Relaxed surfaces of Sr4Bi3 (I-43d)

Miller indices refer to the conventional cell with roughly a = 10.1 Å. A slab's termination, or an adsorbate's site, needn't be the most stable one. Unless it was free, the lattice is the bulk crystal's, which may come from another functional.

A (100) slab (18 Bi and 24 Sr atoms), relaxed in r2SCAN+rVV10 with the first 17 atoms held:
42
Lattice="10.1037 0 0 0 10.1037 0 0 0 30.0311" pbc="T T F"
Sr 0.739 0.739 12.227
Sr 9.365 4.313 12.227
Bi 0 7.578 12.752
Sr 3.264 6.839 13.276
Sr 6.839 8.316 13.276
Bi 3.789 0 14.015
Bi 6.315 5.052 14.015
Sr 6.839 1.787 14.753
Sr 3.264 3.264 14.753
Bi 0 2.526 15.278
Sr 9.365 5.79 15.802
Sr 0.739 9.365 15.802
Bi 2.526 6.315 16.541
Bi 7.578 8.841 16.541
Sr 5.79 5.79 17.279
Sr 4.313 9.365 17.279
Bi 5.052 2.526 17.804
Sr 7.175 2.393 8.113
Sr 0.917 3.145 8.256
Bi 4.028 3.345 8.477
Bi 8.66 5.215 8.793
Bi 9.762 0.288 8.962
Sr 7.625 8.136 9.568
Sr 1.387 6.948 9.761
Bi 4.516 7.84 10.316
Sr 4.382 0.886 10.846
Sr 5.775 4.852 10.768
Bi 7.717 1.266 11.21
Bi 2.507 3.756 11.216
Sr 8.293 1.893 18.373
Sr 1.811 3.158 18.364
Bi 8.869 5.216 19.138
Bi 1.231 9.936 19.135
Sr 1.948 6.709 19.779
Sr 8.149 8.442 19.775
Bi 5.047 7.576 20.278
Sr 4.463 0.719 20.8
Sr 5.636 4.331 20.802
Bi 7.601 1.531 21.774
Bi 2.499 3.513 21.771
Sr 0.63 0.777 22.131
Sr 9.47 4.264 22.131

A (611) slab (42 Bi and 56 Sr atoms), relaxed in r2SCAN+rVV10 with the first 34 atoms held:
98
Lattice="14.2888 0 0 0 22.0205 0 0 0 26.5989" pbc="T T F"
Bi 9.824 0.869 11.113
Bi 4.465 11.879 11.113
Sr 4.617 5.385 11.419
Sr 9.672 16.395 11.419
Bi 8.93 10.721 12.138
Bi 5.358 21.731 12.138
Sr 6.1 8.862 12.239
Sr 8.189 19.872 12.239
Sr 7.144 2.586 12.277
Bi 8.037 6.085 12.343
Sr 7.144 13.596 12.277
Bi 6.251 17.095 12.343
Sr 10.717 4.029 12.617
Sr 3.572 15.04 12.617
Bi 2.679 7.823 12.753
Bi 11.61 18.833 12.753
Sr 2.528 1.328 13.058
Sr 11.761 12.339 13.058
Bi 12.503 6.664 13.777
Bi 1.786 17.674 13.777
Sr 1.044 4.805 13.878
Sr 0 9.539 13.916
Sr 13.244 15.816 13.878
Sr 0 20.55 13.916
Bi 13.396 2.028 13.982
Bi 0.893 13.038 13.982
Sr 3.572 10.983 14.256
Sr 10.717 21.993 14.256
Bi 4.465 3.767 14.392
Bi 9.824 14.777 14.392
Sr 9.672 8.282 14.697
Sr 4.617 19.292 14.697
Bi 8.93 2.608 15.416
Bi 5.358 13.618 15.416
Sr 3.928 5.023 7.778
Sr 10.361 16.033 7.778
Bi 12.398 8.805 8.323
Bi 1.891 19.816 8.323
Sr 9.677 2.55 8.357
Sr 4.612 13.561 8.357
Bi 6.328 2.905 8.63
Bi 7.961 13.915 8.63
Bi 5.345 7.833 8.773
Bi 8.943 18.844 8.773
Sr 7.997 5.894 9.083
Sr 6.292 16.905 9.083
Sr 7.097 10.68 9.222
Sr 7.191 21.691 9.222
Bi 11.413 5.059 9.33
Bi 2.876 16.069 9.33
Sr 3.399 0.969 9.359
Sr 10.89 11.98 9.359
Sr 2.667 9.414 9.945
Sr 11.622 20.424 9.945
Bi 1.919 3.856 10.213
Bi 12.37 14.867 10.213
Sr 13.362 2.246 10.588
Sr 14.181 6.607 10.6
Sr 0.927 13.256 10.588
Sr 0.108 17.618 10.6
Bi 13.619 10.271 10.664
Bi 0.67 21.281 10.664
Sr 10.705 8.005 11.142
Sr 3.583 19.016 11.142
Sr 7.114 5.403 15.283
Sr 7.175 16.413 15.283
Sr 6.045 0.894 15.557
Sr 8.244 11.904 15.557
Bi 6.453 8.838 15.672
Bi 7.836 19.849 15.672
Sr 3.394 7.021 15.985
Sr 10.895 18.031 15.985
Sr 11.887 4.278 16.123
Sr 2.401 15.288 16.123
Bi 11.533 10.718 16.221
Bi 2.756 21.728 16.221
Sr 0.028 1.331 17.036
Sr 14.261 12.341 17.036
Bi 1.987 9.77 17.135
Bi 12.302 20.78 17.135
Sr 13.476 7.795 17.23
Sr 0.813 18.805 17.23
Bi 0.768 4.765 17.372
Bi 13.521 15.775 17.372
Sr 3.585 2.941 17.543
Sr 10.704 13.951 17.543
Bi 10.12 6.533 17.923
Sr 5.131 10.87 17.933
Bi 4.169 17.543 17.923
Sr 9.158 21.88 17.933
Bi 7.145 7.289 18.238
Bi 7.144 18.299 18.238
Sr 8.205 3.887 18.514
Sr 6.084 14.897 18.514
Sr 9.585 9.706 18.733
Sr 4.703 20.716 18.733
Bi 6.289 1.434 19.033
Bi 7.999 12.444 19.033

A (110) slab (12 Bi and 16 Sr atoms), relaxed in r2SCAN+rVV10:
28
Lattice="8.7501 0 0 -2.9167 8.2496 0 0 0 29.6888" pbc="T T F"
Sr 5.934 0.15 8.107
Sr 2.202 2.47 8.512
Bi 3.553 5.308 9.196
Bi -0.788 2.23 9.435
Sr -0.148 5.623 10.306
Bi 3.791 0.49 10.445
Sr 5.456 3.313 11.283
Sr 4.12 7.641 11.556
Bi 2.443 4.758 12.101
Sr 1.161 1.567 12.322
Bi -1.993 6.26 13.05
Sr 1.143 7.816 13.897
Bi 6.666 1.747 14.023
Sr 4.358 4.239 14.829
Sr -0.017 4.239 14.86
Bi 2.291 1.747 15.666
Sr 5.518 7.816 15.792
Bi 2.382 6.26 16.639
Sr 5.536 1.567 17.367
Bi 6.818 4.758 17.588
Sr -0.255 7.641 18.132
Sr 1.081 3.313 18.406
Bi 8.166 0.49 19.244
Sr 4.227 5.623 19.383
Bi 3.587 2.23 20.254
Bi -0.822 5.308 20.493
Sr 6.577 2.47 21.176
Sr 1.558 0.15 21.582
